Relaxed crystal structures

Ca3Cr2Si4O14 (C2/c), relaxed in r2SCAN:
{"group": "C2/c", "cell": {"a": 16.957, "b": 7.576, "c": 9.99, "beta": 124.16}, "sites": [["Ca", "4e", 0, 0.3359, 0.25], ["Ca", "8f", 0.2015, 0.0308, 0.4629], ["Cr", "4a", 0, 0, 0], ["Cr", "4e", 0, 0.7962, 0.25], ["Si", "8f", 0.1278, 0.3354, 0.6526], ["Si", "8f", 0.1717, 0.2936, 0.1489], ["O", "8f", 0.0573, 0.4058, 0.6984], ["O", "8f", 0.0717, 0.028, 0.7283], ["O", "8f", 0.0856, 0.1955, 0.5048], ["O", "8f", 0.0914, 0.173, -0.0004], ["O", "8f", 0.1638, 0.4991, 0.088], ["O", "8f", 0.1804, 0.2883, 0.316], ["O", "8f", 0.2278, 0.2753, 0.826]]}

CsFeSiO4 (Pna21), relaxed in r2SCAN:
{"group": "Pna2_1", "cell": {"a": 9.14, "b": 9.581, "c": 5.541}, "sites": [["Cs", "4a", 0.0012, 0.2089, 0], ["Fe", "4a", 0.184, 0.5822, 0.0135], ["Si", "4a", 0.1942, 0.4149, 0.5139], ["O", "4a", 0.0169, 0.4145, 0.5129], ["O", "4a", 0.2442, 0.9578, 0.7478], ["O", "4a", 0.2486, 0.7606, 0.0899], ["O", "4a", 0.2448, 0.027, 0.2121]]}

LiFeSiO4 (Pna21), relaxed in r2SCAN:
{"group": "Pna2_1", "cell": {"a": 10.743, "b": 8.386, "c": 5.135}, "sites": [["Li", "4a", 0.2213, 0.209, 0.01], ["Fe", "4a", 0.155, 0.5812, 0.0177], ["Si", "4a", 0.1477, 0.3745, 0.5203], ["O", "4a", 0.0021, 0.3437, 0.5768], ["O", "4a", 0.3221, 0.8894, 0.7092], ["O", "4a", 0.2728, 0.7272, 0.1443], ["O", "4a", 0.3085, 0.0399, 0.165]]}

V2Si2O7 (Fd-3m), relaxed in r2SCAN:
{"group": "Fd-3m", "origin": 2, "cell": {"a": 9.115}, "sites": [["V", "16d", 0.5, 0.5, 0.5], ["Si", "16c", 0, 0, 0], ["O", "48f", 0.3275, 0.125, 0.125], ["O", "8b", 0.375, 0.375, 0.375]]}

V2Si2O7 (Fd-3m), relaxed in HSE06:
{"group": "Fd-3m", "origin": 2, "cell": {"a": 9.095}, "sites": [["V", "16d", 0.5, 0.5, 0.5], ["Si", "16c", 0, 0, 0], ["O", "48f", 0.3279, 0.125, 0.125], ["O", "8b", 0.375, 0.375, 0.375]]}

NaMg2Al6VSi6O19(BO3)3(OH)3 (Cm), relaxed in r2SCAN:
{"group": "Cm", "cell": {"a": 10.38, "b": 15.957, "c": 7.145, "beta": 117.45}, "sites": [["Na", "2a", 0.0017, 0, -0.0006], ["Mg", "4b", 0.0881, 0.0921, 0.6518], ["Al", "4b", 0.0494, 0.2788, 0.6468], ["Al", "4b", 0.0482, 0.3868, 0.3124], ["Al", "4b", 0.3866, 0.1668, 0.8716], ["V", "2a", 0.8179, 0, 0.4669], ["H", "2a", 0.6006, 0, 0.5817], ["H", "4b", 0.1953, 0.1997, 0.9799], ["Si", "4b", 0.2078, 0.4056, 0.0289], ["Si", "4b", 0.2807, 0.0968, 0.413], ["Si", "4b", 0.4978, 0.3091, 0.2246], ["B", "2a", 0.3258, 0, 0.9902], ["B", "4b", 0.3289, 0.3345, 0.6599], ["O", "2a", 0.1809, 0, 0.8702], ["O", "2a", 0.2758, 0, 0.338], ["O", "2a", 0.5943, 0, 0.4423], ["O", "2a", 0.7144, 0, 0.943], ["O", "2a", 0.9839, 0, 0.4393], ["O", "4b", 0.0077, 0.1932, 0.4544], ["O", "4b", 0.0674, 0.3566, 0.8562], ["O", "4b", 0.1347, 0.1395, 0.2241], ["O", "4b", 0.1789, 0.3333, 0.5693], ["O", "4b", 0.197, 0.2017, 0.8459], ["O", "4b", 0.2001, 0.4098, 0.2488], ["O", "4b", 0.2786, 0.1034, 0.6346], ["O", "4b", 0.3549, 0.3596, 0.0561], ["O", "4b", 0.4016, 0.4078, 0.6856], ["O", "4b", 0.4035, 0.2594, 0.7204], ["O", "4b", 0.404, 0.0746, 0.0526], ["O", "4b", 0.4236, 0.1425, 0.4268], ["O", "4b", 0.4953, 0.2146, 0.1411]]}

Mn2SiO4 (R-3), relaxed in r2SCAN:
{"group": "R-3", "cell": {"a": 14.285, "c": 9.564}, "sites": [["Mn", "18f", 0.0177, 0.2089, 0.0852], ["Mn", "18f", 0.0213, 0.2145, 0.4186], ["Si", "18f", 0.2112, 0.1956, 0.2498], ["O", "18f", 0.1077, 0.2154, 0.2516], ["O", "18f", 0.3199, 0.3146, 0.251], ["O", "18f", 0.2081, 0.1276, 0.3892], ["O", "18f", 0.2047, 0.1298, 0.1076]]}
